Relaxed structures: amorphous SiO2/HfO2 with an oxide layer of 50% B and 50% Ho

Each slab has the added oxide between SiO2 below and HfO2 above. Learned potentials melted, quenched and relaxed it. DFT then relaxed only its middle, for up to 12 steps.

A slab (B4Hf24Ho4O108Si24), relaxed in r2SCAN:
164
Lattice="10.5 0 0 0 10.5 0 0 0 29" pbc="T T F"
O 0.8 4.905 5.375
O 2.121 7.28 5.359
O 0.813 2.128 5.72
O 10.127 7.461 5.73
O 3.674 9.359 5.664
O 4.831 1.484 5.768
O 3.021 3.514 5.835
Si 0.868 6.426 5.942
O 6.137 9.443 5.999
Si 1.425 3.586 6.123
O 0.05 10.174 6.133
Si 4.831 10.38 6.242
Si 3.241 7.932 6.33
Si 4.372 2.923 6.524
O 5.405 4.219 6.508
O 4.287 6.705 6.515
Si 9.913 8.779 6.683
O 6.742 6.724 6.751
Si 0.687 0.964 6.87
O 8.355 8.876 6.913
Si 6.857 8.357 6.995
Si 5.452 5.758 7.122
O 2.126 0.716 7.613
O 1.055 6.288 7.561
O 1.073 3.748 7.698
O 2.691 8.242 7.848
O 4.603 10.493 7.835
O 10.264 1.556 8.094
O 4.023 2.496 8.067
O 0.096 8.623 8.146
Si 3.498 0.993 8.465
Si 1.317 7.613 8.451
O 6.269 8.581 8.481
O 5.309 5.519 8.728
Si 0.381 2.865 8.853
O 9.623 4.09 9.124
O 8.294 6.759 9.195
Si 7.193 7.949 9.725
Si 8.938 5.368 9.833
O 3.165 0.508 9.931
O 1.36 7.162 10.009
O 0.903 2.449 10.289
Si 5.822 5.522 10.267
O 7.448 4.709 10.445
O 7.87 9.092 10.611
O 6.193 7.062 10.667
B 3.849 10.081 10.728
O 3.493 8.807 10.915
O 9.718 0.423 10.954
O 9.868 5.838 11.073
O 4.743 5.04 11.298
Si 0.426 7.052 11.347
O 4.872 0.174 11.446
Si 10.428 1.786 11.448
O 9.198 2.848 11.61
O 10.164 8.423 11.572
Si 9.064 9.599 11.618
O 6.423 2.65 11.666
Si 7.73 3.486 11.727
Ho 3.777 7.31 12.423
O 3.009 2.583 12.615
O 0.873 1.495 12.705
O 1.347 6.769 12.675
B 2.284 1.486 12.825
Ho 4.867 3.477 12.931
Si 4.492 0.009 13.013
O 7.771 4.487 13.003
O 2.862 0.262 13.16
O 8.65 9.864 13.155
O 4.932 8.988 13.403
O 5.248 1.202 13.808
O 4.891 5.862 13.825
Si 1.317 7.211 14.399
O 2.874 7.633 14.432
Si 7.867 4.043 14.57
O 0.198 8.382 14.605
O 9.195 3.101 14.739
O 6.527 3.184 14.867
O 3.603 4.262 14.934
B 4.316 5.466 14.977
Hf 9.111 9.494 15.062
O 1.359 2.848 15.194
O 7.733 7.834 15.215
O 7.887 5.419 15.393
O 0.976 5.957 15.376
Ho 5.285 8.203 15.396
Hf 5.752 1.451 15.709
Si 10.351 2.429 15.675
B 8.314 6.687 15.742
O 7.351 0.138 15.772
O 10.159 0.814 15.858
Si 2.737 3.272 15.945
O 4.516 10.173 15.973
O 4.531 6.146 16.146
O 3.788 2.059 16.203
O 9.309 6.795 16.651
O 10.181 3.257 17.097
Hf 0.24 5.355 17.221
O 2.408 4.132 17.33
O 9.232 9.288 17.337
O 6.062 8.678 17.411
O 1.799 1.425 17.54
O 5.557 3.613 17.469
Hf 3.519 0.298 17.612
O 1.981 9.448 17.593
Hf 7.463 10.215 17.817
O 5.839 0.986 17.886
Hf 4.628 5.282 18.011
Hf 0.173 0.246 18.072
O 8.69 1.239 18.332
O 9.147 5.197 18.494
O 0.813 6.808 18.468
O 6.193 6.215 18.731
O 3.688 6.946 18.764
Ho 9.195 7.463 18.916
Hf 5.563 2.608 19.145
Hf 2.051 2.775 19.114
Hf 9.258 3.157 19.087
Hf 2.119 8.171 19.116
O 3.74 1.585 19.212
Hf 5.513 7.999 19.171
O 0.363 1.643 19.498
O 3.905 9.386 19.482
O 7.35 3.511 19.642
O 0.595 4.144 19.603
O 3.987 4.086 19.59
O 7.374 9.076 19.567
O 0.33 9.262 19.584
O 2.156 2.823 21.248
O 5.653 2.824 21.25
O 9.155 2.819 21.252
O 2.155 8.071 21.264
O 5.654 8.072 21.264
O 9.154 8.068 21.262
O 2.155 5.349 21.449
O 9.157 5.347 21.449
O 2.156 0.097 21.451
O 5.658 0.097 21.453
O 9.156 0.091 21.456
O 5.66 5.349 21.453
Hf 0.406 4.234 21.734
Hf 3.906 4.237 21.734
Hf 7.408 4.235 21.737
Hf 0.407 9.482 21.747
Hf 3.906 9.484 21.747
Hf 7.405 9.482 21.749
Hf 2.157 1.573 22.833
Hf 5.656 1.573 22.834
Hf 9.157 1.568 22.836
Hf 2.156 6.816 22.843
Hf 5.658 6.818 22.845
Hf 9.158 6.815 22.843
O 0.409 2.863 23.204
O 3.902 2.865 23.205
O 7.402 2.861 23.206
O 0.406 8.11 23.219
O 3.905 8.11 23.219
O 7.402 8.109 23.221
O 0.407 0.424 23.266
O 3.907 0.426 23.264
O 7.406 0.423 23.269
O 0.406 5.669 23.265
O 3.906 5.67 23.263
O 7.412 5.668 23.267

A slab (B4Hf24Ho4O108Si24), relaxed in r2SCAN:
164
Lattice="10.5 0 0 0 10.5 0 0 0 29" pbc="T T F"
O 8.537 1.519 5.322
O 7.318 6.586 5.424
O 7.627 9.33 5.359
O 8.149 4.062 5.597
O 9.685 7.836 5.554
O 0.241 3.421 5.665
O 1.026 5.926 5.829
Si 9.214 2.897 5.981
O 5.529 4.662 5.969
Si 8.112 7.9 5.989
Si 7.677 0.293 6.053
O 2.837 4.144 6.216
Si 7.079 5.138 6.159
Si 0.442 7.311 6.407
O 6.146 0.677 6.487
Si 1.261 4.443 6.466
O 1.574 8.473 6.673
Si 4.309 4.074 6.895
O 4.557 2.524 7.207
O 8.451 0.153 7.471
O 9.367 2.627 7.579
O 7.882 7.853 7.61
Si 5.653 1.527 7.806
O 7.405 5.312 7.751
O 10.353 6.924 7.858
O 3.285 7.091 7.971
O 0.984 4.418 8.086
Si 2.449 8.462 8.056
Si 8.473 1.536 8.339
O 4.376 4.827 8.329
O 7.002 2.208 8.409
O 3.362 9.729 8.404
Si 7.291 6.694 8.599
O 5.745 7.101 8.747
Si 4.351 6.326 8.905
O 5.225 0.711 9.097
Si 0.036 7.527 9.384
O 1.484 8.35 9.401
O 9.075 0.903 9.726
Si 0.779 4.569 9.657
Si 4.122 10.252 9.71
O 9.49 8.645 9.959
O 7.871 6.488 10.117
O 10.014 3.704 10.157
O 0.47 6.139 10.156
O 2.142 3.924 10.326
O 3.811 6.288 10.441
O 3.036 0.613 10.595
O 4.512 9.008 10.588
Si 9.001 10.107 10.718
O 7.481 10.058 11.319
Ho 2.751 8.279 11.572
Si 7.58 6.003 11.679
Si 9.751 3.682 11.773
O 6.004 5.561 11.754
Si 2.266 3.681 11.934
Si 4.426 5.865 11.932
O 10.127 10.228 11.887
Si 3.535 0.817 12.138
O 5.157 0.999 12.13
O 8.634 4.852 12.051
O 9.206 2.368 12.399
O 0.764 4.109 12.381
O 3.647 4.484 12.376
Si 6.474 0.036 12.561
O 2.783 2.233 12.594
O 3.879 7.026 12.856
O 7.792 7.064 12.88
O 1.075 8.298 12.997
O 3.06 10.052 13.003
O 5.742 9.189 13.131
Si 10.497 9.476 13.277
O 7.237 0.76 13.722
O 9.126 8.958 13.945
Ho 8.272 2.485 14.336
O 6.211 3.449 14.331
Si 8.148 7.752 14.301
B 5.563 8.758 14.403
O 0.789 10.319 14.434
Ho 4.002 3.321 14.569
O 2.182 4.304 14.712
O 0.124 3.046 14.779
Hf 2.432 8.903 14.826
B 0.869 4.163 14.93
O 6.732 8.285 15.033
O 4.425 8.71 15.108
B 6.373 4.318 15.382
O 0.186 5.267 15.523
O 1.703 7.167 15.474
O 8.624 6.97 15.624
O 7.667 4.457 15.841
O 5.192 4.918 15.832
Ho 0.89 1.352 15.965
O 3.166 1.896 15.955
O 8.918 1.546 16.129
B 0.806 6.412 16.093
O 2.46 9.598 16.636
Hf 7.247 7.65 17.132
Hf 9.153 4.998 17.152
O 0.3 6.569 17.37
O 5.34 7.142 17.418
O 0.005 0.207 17.629
O 0.158 3.173 17.566
O 5.44 3.156 17.59
O 4.854 10.448 17.692
Hf 3.94 1.788 17.807
Hf 4.446 5.221 17.837
Hf 3.874 8.568 17.92
Hf 9.132 1.708 18.036
O 7.497 9.295 18.083
O 8.122 6.28 18.161
O 2.969 6.576 18.242
O 2.98 3.797 18.271
O 8.278 3.64 18.392
O 2.297 1.365 18.86
O 7.548 1.365 19.191
Hf 1.28 3.274 19.225
Hf 1.166 6.989 19.227
O 2.365 8.779 19.216
Hf 6.224 10.295 19.224
Hf 6.52 3.208 19.282
Hf 1.014 10.268 19.255
O 5.333 4.919 19.566
O 0.385 5.092 19.635
O 5.09 1.644 19.698
O 10.423 8.537 19.702
O 5.01 8.738 19.655
O 10.425 1.642 19.767
O 6.385 3.332 21.35
O 6.383 10.343 21.348
O 1.138 3.327 21.37
O 1.137 6.832 21.373
O 6.384 6.836 21.352
O 1.138 10.334 21.372
O 3.854 6.836 21.55
O 3.856 3.334 21.554
O 9.111 3.329 21.558
O 9.111 6.833 21.56
O 3.854 10.335 21.552
O 9.11 10.332 21.556
Hf 4.973 1.585 21.832
Hf 4.972 5.085 21.833
Hf 4.971 8.587 21.831
Hf 10.228 1.581 21.852
Hf 10.226 5.081 21.855
Hf 10.227 8.583 21.855
Hf 7.633 3.33 22.939
Hf 7.634 6.834 22.939
Hf 7.634 10.334 22.937
Hf 2.393 3.332 22.952
Hf 2.393 6.833 22.953
Hf 2.393 10.333 22.953
O 1.097 1.585 23.329
O 6.341 1.59 23.309
O 1.096 5.082 23.329
O 6.34 5.087 23.306
O 1.097 8.584 23.33
O 6.341 8.592 23.302
O 3.542 1.582 23.37
O 8.783 1.58 23.371
O 3.54 5.085 23.367
O 8.78 5.08 23.37
O 3.541 8.583 23.369
O 8.781 8.584 23.372

A slab (B4Hf24Ho4O108Si24), relaxed in r2SCAN:
164
Lattice="10.5 0 0 0 10.5 0 0 0 29" pbc="T T F"
O 0.289 7.352 5.356
O 8.168 8.371 5.355
O 7.539 0.433 5.515
O 5.524 9.154 5.486
O 8.546 5.795 5.564
O 2.95 8.216 5.561
O 7.878 3.098 5.89
Si 9.219 7.242 5.889
Si 7.068 9.426 5.956
O 3.415 0.221 6.217
Si 4.06 9.236 6.216
O 9.895 1.526 6.283
O 10.325 4.081 6.261
Si 1.636 7.568 6.283
Si 8.265 1.59 6.392
O 1.94 2.366 6.41
Si 8.732 4.411 6.383
Si 0.412 2.685 6.826
O 2.099 6.208 7.055
Si 2.875 1.327 7.261
O 9.375 7.399 7.507
O 1.203 8.597 7.472
O 7.112 9.356 7.588
O 4.313 8.902 7.767
O 4.19 2.051 7.906
O 8.316 4.594 7.927
O 7.849 1.303 7.97
O 9.588 9.929 8.22
Si 10.303 8.498 8.27
O 1.874 0.763 8.451
O 0.317 2.795 8.455
O 5.764 4.244 8.456
O 3.12 4.274 8.481
Si 2.657 5.803 8.53
Si 8.041 10.284 8.556
Si 4.426 3.384 8.809
O 3.954 6.67 8.986
Si 7.232 4.391 9.137
Si 4.015 8.271 9.223
Si 1.024 1.736 9.472
O 1.576 6.1 9.698
O 0.017 8.139 9.83
O 7.298 2.978 10.023
O 2.629 8.542 10.055
O 5.226 8.829 10.137
O 7.696 9.912 10.064
O 7.303 5.607 10.168
O 10.348 1.016 10.34
O 4.675 3.005 10.379
Si 1.391 7.539 10.449
O 2.05 2.378 10.563
Si 6.08 2.429 10.949
Si 6.298 9.788 10.866
O 5.828 0.808 11.067
Si 10.069 1.014 11.935
Ho 7.382 6.671 11.944
O 1.254 7.351 12.035
Si 2.193 2.358 12.201
O 6.696 8.888 12.173
O 8.572 1.481 12.316
O 6.379 2.906 12.475
O 10.346 10.019 12.516
O 0.676 1.935 12.668
O 9.278 6.608 12.749
O 3.325 1.385 12.805
O 2.414 3.855 12.818
B 5.556 8.35 13.014
Si 0.251 6.901 13.231
O 5.67 7.044 13.204
Si 7.508 2.113 13.38
O 4.678 9.301 13.364
O 0.902 5.67 14.035
O 6.612 0.91 14.09
Si 0.009 9.828 14.113
Hf 4.604 0.63 14.169
Si 1.837 4.38 14.24
O 0.219 8.172 14.329
O 8.165 3.086 14.443
O 1.44 10.254 14.839
O 9.284 10.44 14.914
O 1.12 3.268 15.109
O 3.19 4.922 15.158
O 2.835 7.276 15.303
O 4.146 2.194 15.432
B 3.199 6.157 15.892
Ho 7.395 10.158 15.944
O 7.75 7.989 16.032
O 5.069 10.124 15.969
Hf 1.453 8.456 16.152
Ho 1.365 1.54 16.307
Ho 8.395 3.53 16.442
Hf 4.311 3.724 16.58
O 6.261 4.373 16.798
B 7.636 6.93 16.807
O 7.222 1.652 17.004
O 0.424 7.056 17.018
O 8.471 5.85 17.068
O 3.603 5.931 17.205
O 0.494 9.973 17.221
O 10.059 2.159 17.398
O 2.635 3.246 17.55
O 2.992 8.527 17.559
O 3.019 0.75 17.701
O 6.521 6.918 17.764
Hf 4.457 9.887 17.841
O 6.611 9.9 18.256
O 10.308 4.578 18.569
O 5.067 3.096 18.651
Hf 6.525 4.932 18.705
Hf 10.021 6.702 18.696
Hf 6.724 1.519 18.877
O 8.858 8.448 18.925
O 7.907 3.328 18.972
Hf 3.241 7.115 18.978
Hf 10.479 9.764 19.049
Hf 3.156 2.134 19.125
B 1.045 4.509 19.156
Hf 9.87 2.567 19.265
Hf 6.838 8.109 19.315
O 1.071 8.184 19.341
O 4.776 8.411 19.331
O 1.564 5.741 19.499
O 4.81 0.74 19.567
O 8.611 0.81 19.599
O 4.884 5.803 19.622
O 1.166 0.806 19.661
O 1.379 3.328 19.712
O 8.102 6.05 19.662
O 3.11 1.969 21.271
O 6.607 1.966 21.269
O 10.11 1.964 21.269
O 3.103 7.217 21.265
O 6.609 7.214 21.267
O 10.112 7.214 21.267
O 3.108 4.69 21.46
O 6.61 4.689 21.461
O 10.109 4.686 21.456
O 3.11 9.943 21.462
O 6.609 9.939 21.459
O 10.109 9.938 21.458
Hf 1.358 5.808 21.749
Hf 4.859 5.806 21.748
Hf 8.361 5.806 21.749
Hf 1.36 0.559 21.752
Hf 4.86 0.559 21.753
Hf 8.36 0.556 21.751
Hf 3.107 8.471 22.849
Hf 6.609 8.471 22.849
Hf 10.109 8.47 22.85
Hf 3.108 3.223 22.853
Hf 6.609 3.221 22.852
Hf 10.109 3.222 22.851
O 1.359 1.931 23.224
O 4.86 1.932 23.226
O 8.359 1.93 23.221
O 1.358 7.18 23.223
O 4.855 7.181 23.216
O 8.361 7.18 23.219
O 1.357 4.373 23.278
O 4.858 4.373 23.278
O 8.361 4.372 23.279
O 1.358 9.622 23.279
O 4.859 9.621 23.278
O 8.358 9.621 23.278

A slab (B4Hf24Ho4O108Si24), relaxed in r2SCAN:
164
Lattice="10.5 0 0 0 10.5 0 0 0 29" pbc="T T F"
O 8.62 4.161 5.262
O 0.747 5.16 5.42
O 5.714 4.137 5.455
O 2.702 7.331 5.548
O 5.277 7.773 5.734
O 3.892 2.138 5.882
Si 7.195 4.681 5.933
O 7.341 6.293 5.872
Si 10.064 4.243 6.082
Si 2.022 5.938 6.137
O 3.81 9.864 6.059
O 3.202 4.806 6.171
Si 4.367 3.67 6.305
Si 3.845 8.242 6.302
O 0.061 2.708 6.431
O 7.486 8.92 6.52
Si 6.628 7.547 6.588
O 9.301 0.423 6.701
Si 3.911 0.792 6.84
O 9.757 8.275 7.434
Si 8.727 9.537 7.352
O 7.202 4.192 7.471
O 9.688 4.899 7.533
O 1.394 6.51 7.52
Si 9.943 1.676 7.555
O 5.21 1.019 7.836
O 2.667 0.768 7.851
O 4.679 3.568 7.894
O 3.847 7.892 7.906
O 6.277 7.185 8.155
Si 0.535 7.675 8.24
Si 8.517 4.153 8.39
O 8.979 2.593 8.507
O 1.433 8.998 8.484
O 0.371 0.977 8.687
Si 5.148 2.332 8.823
O 8.257 10.079 8.802
Si 1.675 0.043 8.888
Si 4.896 7.31 9.013
O 6.563 2.582 9.578
O 4.2 5.935 9.614
O 10.454 7.088 9.628
O 8.315 4.999 9.716
O 4.06 2.186 9.996
O 2.31 0.077 10.347
O 5.048 8.247 10.331
Si 8.376 9.943 10.435
O 1.736 5.581 10.794
O 9.986 9.895 10.85
Si 3.353 5.605 10.972
Si 0.405 6.467 11.027
Si 7.101 2.265 11.086
O 7.724 0.784 11.153
O 7.689 8.767 11.248
Si 8.298 4.894 11.325
Si 4.199 2.635 11.543
O 8.262 3.271 11.602
O 3.808 4.204 11.649
O 9.752 5.586 11.781
Si 2.702 0.16 11.9
Si 4.551 8.151 11.889
O 5.75 2.4 12.008
O 7.035 5.538 11.998
O 3.601 6.831 12.002
O 0.631 7.731 12.079
Si 0.121 9.345 12.238
O 3.842 9.564 12.215
O 3.196 1.642 12.333
O 1.371 10.249 12.707
O 5.577 7.91 13.11
Ho 7.46 9.033 13.36
O 9.618 9.227 13.466
Ho 6.328 5.945 13.944
Ho 10.195 7.036 14.223
O 8.07 7.155 14.153
O 1.535 5.628 14.554
O 5.202 1.94 14.74
B 5.467 3.301 14.748
O 6.744 3.816 14.678
B 0.733 4.53 14.711
O 4.47 4.256 14.755
O 9.889 4.671 14.774
O 1.493 3.388 14.907
O 5.944 10.121 14.926
B 6.09 0.987 15.204
O 0.755 8.172 15.638
B 1.25 2.363 15.82
O 3.309 7.129 15.793
Ho 8.472 3.378 15.9
O 7.121 1.416 15.991
Hf 3.074 5.086 15.992
O 6.123 7.004 15.975
Hf 4.938 8.631 16.148
O 10.46 2.048 16.186
O 2.366 1.832 16.338
O 3.1 9.534 16.293
Si 2.129 8.187 16.412
O 1.786 4.605 17.359
O 7.904 4.937 17.443
O 4.722 4.855 17.554
O 5.273 10.104 17.606
Hf 3.246 0.86 17.798
O 4.926 2.071 17.774
O 8.439 10.319 17.85
O 8.417 2.426 17.877
Hf 6.265 6.163 17.867
O 1.287 0.038 17.966
Hf 10.072 1.09 18.047
O 4.688 7.635 17.992
O 1.996 7.829 17.978
Hf 6.743 1.199 18.121
O 6.921 7.794 19.032
O 2.885 2.467 19.117
O 10.487 2.6 19.193
Hf 4.682 3.599 19.225
O 10.079 7.906 19.168
Hf 8.35 3.968 19.264
Hf 1.405 4.057 19.255
Hf 1.211 9.021 19.311
Hf 5.128 8.989 19.34
Hf 8.505 8.974 19.357
O 6.608 2.661 19.525
O 3.296 10.023 19.591
O 6.589 5.161 19.708
O 3.177 4.974 19.845
O 10.088 5.034 19.768
O 6.643 10.349 19.79
O 10.096 10.398 19.839
O 1.392 3.888 21.422
O 4.891 3.893 21.42
O 8.399 3.888 21.422
O 1.396 9.137 21.43
O 4.895 9.142 21.428
O 8.404 9.136 21.431
O 1.391 1.165 21.625
O 4.893 1.167 21.62
O 8.396 1.163 21.624
O 1.394 6.415 21.623
O 4.895 6.419 21.615
O 8.396 6.416 21.62
Hf 3.142 0.053 21.913
Hf 6.643 0.054 21.912
Hf 10.145 0.051 21.916
Hf 3.145 5.305 21.904
Hf 6.644 5.306 21.903
Hf 10.145 5.303 21.908
Hf 1.392 2.642 23.01
Hf 4.892 2.643 23.004
Hf 8.393 2.64 23.008
Hf 1.395 7.888 23.015
Hf 4.897 7.889 23.01
Hf 8.398 7.887 23.014
O 3.143 1.497 23.435
O 6.641 1.496 23.433
O 10.142 1.495 23.438
O 3.142 3.938 23.379
O 6.641 3.937 23.374
O 10.143 3.936 23.384
O 3.148 6.742 23.432
O 6.645 6.743 23.431
O 10.144 6.741 23.436
O 3.144 9.185 23.386
O 6.646 9.185 23.384
O 10.148 9.183 23.393

A slab (B4Hf24Ho4O108Si24), relaxed in r2SCAN:
164
Lattice="10.5 0 0 0 10.5 0 0 0 29" pbc="T T F"
O 6.755 5.609 5.381
O 3.919 6.022 5.371
O 9.316 6.219 5.389
O 10.026 8.776 5.388
O 8.464 3.611 5.556
O 1.366 6.71 5.554
O 8.96 0.891 5.77
Si 8.218 5.173 5.955
Si 10.4 7.28 5.955
O 2.693 2.35 6.068
O 5.055 3.831 6.122
Si 5.292 5.45 6.055
O 0.951 0.298 6.235
Si 9.948 10.167 6.238
Si 2.692 6.386 6.406
Si 8.991 2.382 6.474
Si 4.161 2.634 6.74
O 0.071 2.704 6.747
O 4.995 1.237 6.763
Si 1.38 1.749 6.833
O 3.12 7.67 7.3
O 5.401 6.365 7.422
O 5.299 9.043 7.374
O 2.547 5.173 7.499
O 8.339 5.241 7.574
O 10.437 7.407 7.586
O 9.418 9.768 7.736
O 8.08 2.36 7.828
Si 5.199 0.071 7.889
Si 4.609 7.704 7.957
O 3.86 3.095 8.262
O 1.715 1.569 8.397
O 6.625 0.3 8.596
Si 9.597 8.398 8.586
Si 3.162 4.442 8.826
O 3.906 0.121 8.867
O 8.208 7.57 8.855
Si 8.342 5.941 9.014
Si 7.694 1.391 9.071
O 5.052 7.735 9.511
Si 2.609 0.818 9.555
O 1.695 4.173 9.551
O 9.716 5.448 9.731
O 8.949 0.697 9.895
O 3.851 5.366 9.933
O 10.474 8.458 9.93
O 7.003 5.797 9.955
O 7.425 2.441 10.322
Si 0.298 4.378 10.316
O 10.099 2.948 10.4
O 1.81 10.179 10.413
O 2.55 7.674 10.537
O 3.16 1.907 10.624
Si 6.208 7.117 10.556
Si 1.291 8.692 10.823
Si 8.917 1.998 10.927
Si 3.595 6.524 11.068
O 7.086 8.18 11.337
O 5.086 6.652 11.668
O 0.627 4.852 11.843
Si 3.437 2.114 12.197
O 0.823 8.37 12.388
O 9.021 1.818 12.485
O 2.825 6.137 12.483
O 5.047 2.087 12.551
O 2.859 3.576 12.638
Si 1.883 4.843 12.845
O 2.674 0.992 13.044
O 9.177 9.691 13.265
Ho 7.073 8.602 13.387
Si 10.104 8.385 13.551
O 6.669 0.243 13.721
O 8.956 7.255 13.839
Si 5.787 1.579 13.921
O 4.961 8.003 14.082
Hf 8.842 0.966 14.252
O 7.082 2.52 14.434
O 1.44 5.166 14.358
Ho 2.744 7.534 14.495
O 0.46 8.4 14.938
O 0.315 0.808 14.967
Hf 2.539 0.968 15.02
B 7.912 3.515 14.999
B 5.445 7.146 15.032
O 4.655 1.734 15.076
O 9.224 3.025 15.075
O 4.71 6.014 15.283
O 2.955 9.525 15.271
O 7.468 4.675 15.422
O 2.443 2.97 15.56
O 6.67 7.538 15.618
Hf 0.579 3.754 15.764
Ho 4.407 3.983 15.918
O 8.399 10.21 15.888
Ho 8.62 6.43 16.056
Hf 10.424 9.823 16.474
O 2.74 7.238 16.612
O 10.345 5.293 16.759
O 1.974 0.477 16.974
O 5.071 9.728 17.101
Hf 6.945 9.289 17.306
O 8.968 8.225 17.456
Hf 3.162 9.273 17.458
O 0.664 3.096 17.576
B 3.333 6.488 17.552
O 5.546 4.044 17.717
O 3.237 5.146 17.696
O 0.977 8.607 17.79
O 10.108 0.727 17.872
O 8.363 5.484 18.38
O 4.082 7.314 18.429
O 6.425 7.77 18.572
Hf 10.082 4.331 18.762
O 7.457 10.441 18.794
Hf 1.566 1.155 18.865
O 8.387 2.933 18.933
B 5.383 7.041 18.91
O 2.896 2.588 19.007
Hf 6.949 4.283 19.094
Hf 10.15 7.951 19.08
O 2.788 10.133 19.185
Hf 4.024 4.03 19.34
Hf 8.949 1.01 19.428
O 5.508 5.887 19.701
O 0.294 6.091 19.657
O 0.185 2.492 19.871
O 5.588 2.922 19.884
O 10.36 9.788 19.876
O 4.137 0.907 21.441
O 9.388 0.912 21.438
O 4.141 4.408 21.441
O 9.391 4.413 21.44
O 4.143 7.913 21.444
O 9.394 7.905 21.441
O 1.412 0.907 21.634
O 6.662 0.908 21.637
O 1.416 4.408 21.636
O 6.666 4.409 21.635
O 1.421 7.907 21.635
O 6.668 7.906 21.637
Hf 0.298 2.658 21.922
Hf 5.548 2.658 21.925
Hf 0.3 6.158 21.925
Hf 5.552 6.157 21.925
Hf 0.301 9.655 21.921
Hf 5.549 9.656 21.926
Hf 2.883 0.906 23.023
Hf 8.133 0.908 23.023
Hf 2.884 4.405 23.025
Hf 8.135 4.408 23.024
Hf 2.887 7.906 23.026
Hf 8.137 7.906 23.025
O 4.175 2.657 23.393
O 9.425 2.66 23.391
O 4.178 6.155 23.394
O 9.429 6.157 23.397
O 4.178 9.658 23.399
O 9.427 9.659 23.389
O 1.734 2.655 23.451
O 6.985 2.659 23.452
O 1.737 6.157 23.455
O 6.988 6.157 23.454
O 1.736 9.655 23.45
O 6.987 9.656 23.451

A slab (B4Hf24Ho4O108Si24), relaxed in r2SCAN:
164
Lattice="10.5 0 0 0 10.5 0 0 0 29" pbc="T T F"
O 9.346 1.275 5.334
O 10.116 6.56 5.32
O 10.09 9.16 5.25
O 9.196 4.045 5.466
O 2.081 8.043 5.559
Si 0.441 7.893 5.831
O 7.469 5.895 6
Si 9.2 10.285 6.026
Si 9.087 5.543 6.111
O 4.703 9.292 6.15
O 7.614 9.796 6.122
O 5.853 1.203 6.316
Si 9.341 2.633 6.255
O 4.55 5.86 6.307
Si 3.198 8.731 6.632
Si 6.062 10.117 6.662
O 5.995 3.833 6.777
Si 6.083 5.442 6.773
O 8.076 2.392 7.235
O 0.166 2.857 7.157
O 2.293 9.936 7.226
Si 6.465 2.39 7.259
O 10.027 10.475 7.431
Si 3.392 6.002 7.508
O 0.282 7.858 7.473
O 1.754 5.787 7.574
O 9.614 5.577 7.688
O 3.493 7.612 7.784
Si 1.002 10.329 8.126
O 6.267 6.156 8.216
Si 0.398 6.431 8.283
O 6.15 9.936 8.278
O 3.85 4.76 8.478
O 1.461 1.271 8.707
Si 0.568 2.601 8.699
O 6.029 2.026 8.777
O 1.511 3.738 9.315
O 0.971 9.389 9.45
Si 6.242 0.569 9.457
O 9.679 2.438 9.511
O 8.267 6.943 9.636
Si 6.729 6.399 9.739
Si 3.034 4.102 9.75
O 0.25 6.473 9.906
O 7.755 0.576 10.115
O 3.804 2.85 10.375
O 5.974 7.691 10.399
O 5.04 0.515 10.535
Si 9.068 1.405 10.57
O 6.664 5.048 10.603
Si 9.413 7.025 10.732
O 2.828 5.223 10.921
Si 0.45 9.533 10.963
O 10.286 0.501 11.137
O 9.729 8.516 11.216
Si 4.426 1.769 11.421
O 8.665 2.363 11.845
B 1.87 5.38 11.87
O 3.948 7.815 11.867
Si 5.549 8.062 11.931
O 1.632 9.191 12.006
O 8.869 6.314 12.123
O 5.718 2.399 12.228
O 1.053 4.294 12.243
Ho 7.073 4.036 12.391
O 3.364 1.306 12.531
O 1.676 6.57 12.485
Si 2.542 7.97 12.606
O 5.969 9.442 12.613
O 6.333 6.851 12.797
Si 7.867 6.865 13.347
Si 9.121 1.937 13.426
B 1 3.559 13.366
O 0.189 2.439 13.535
O 8.895 0.365 13.665
Ho 6.439 0.69 13.781
O 7.916 2.718 14.13
O 2.831 8.211 14.148
O 8.252 8.108 14.215
O 7.809 5.479 14.266
O 1.856 3.762 14.446
Ho 2.64 1.417 14.519
O 4.834 1.726 14.979
O 9.894 5.5 15.407
O 0.129 8.416 15.388
Hf 8.973 9.581 15.413
B 8.542 5.454 15.466
O 7.133 10.475 15.666
Hf 1.918 8.35 15.875
O 2.685 10.26 15.904
O 10.251 0.555 16.075
Hf 1.012 4.66 16.081
B 4.566 2.027 16.282
O 2.267 6.356 16.521
O 3.227 2.133 16.605
O 10.429 3.106 16.562
O 7.863 5.47 16.644
Si 10.277 1.648 17.217
O 5.478 2.059 17.314
O 8.495 9.166 17.5
Ho 6.867 0.32 17.76
O 5.027 7.015 17.84
Hf 2.939 0.272 17.894
O 4.981 4.507 17.896
O 1.769 9.053 17.854
O 4.824 9.841 17.866
O 1.779 4.353 17.954
O 8.887 1.646 18.12
Hf 6.623 5.729 18.113
Hf 3.367 5.745 18.173
O 1.061 1.45 18.256
O 10.273 7.201 19.127
Hf 5.056 2.946 19.218
O 3.395 1.869 19.254
O 7.074 7.188 19.314
Hf 8.701 8.439 19.299
Hf 4.996 8.508 19.315
O 6.648 1.802 19.541
Hf 1.685 3.058 19.46
O 3.128 7.192 19.48
O 7.03 4.32 19.626
Hf 1.352 8.262 19.603
Hf 8.402 2.67 19.773
O 6.788 9.634 19.773
O 3.26 9.718 19.846
O 10.256 3.575 19.854
O 3.344 4.384 19.862
O 10.297 9.679 19.907
O 1.547 0.998 21.441
O 5.059 0.993 21.445
O 8.559 0.997 21.442
O 1.542 6.245 21.438
O 5.058 6.242 21.44
O 8.546 6.248 21.441
O 1.548 3.722 21.631
O 5.051 3.716 21.629
O 8.548 3.721 21.633
O 1.553 8.972 21.627
O 5.056 8.969 21.633
O 8.554 8.97 21.638
Hf 3.299 4.835 21.919
Hf 6.799 4.839 21.924
Hf 10.297 4.84 21.922
Hf 3.304 10.088 21.924
Hf 6.806 10.088 21.927
Hf 10.303 10.092 21.925
Hf 1.548 2.255 23.023
Hf 5.051 2.255 23.024
Hf 8.551 2.254 23.024
Hf 1.55 7.505 23.018
Hf 5.053 7.502 23.021
Hf 8.552 7.502 23.025
O 3.301 0.963 23.392
O 6.807 0.964 23.396
O 10.304 0.964 23.398
O 3.3 3.404 23.449
O 3.3 6.213 23.383
O 6.801 6.213 23.397
O 10.297 6.214 23.393
O 3.301 8.652 23.449
O 6.797 3.405 23.453
O 10.298 3.406 23.451
O 6.801 8.654 23.455
O 10.306 8.655 23.451
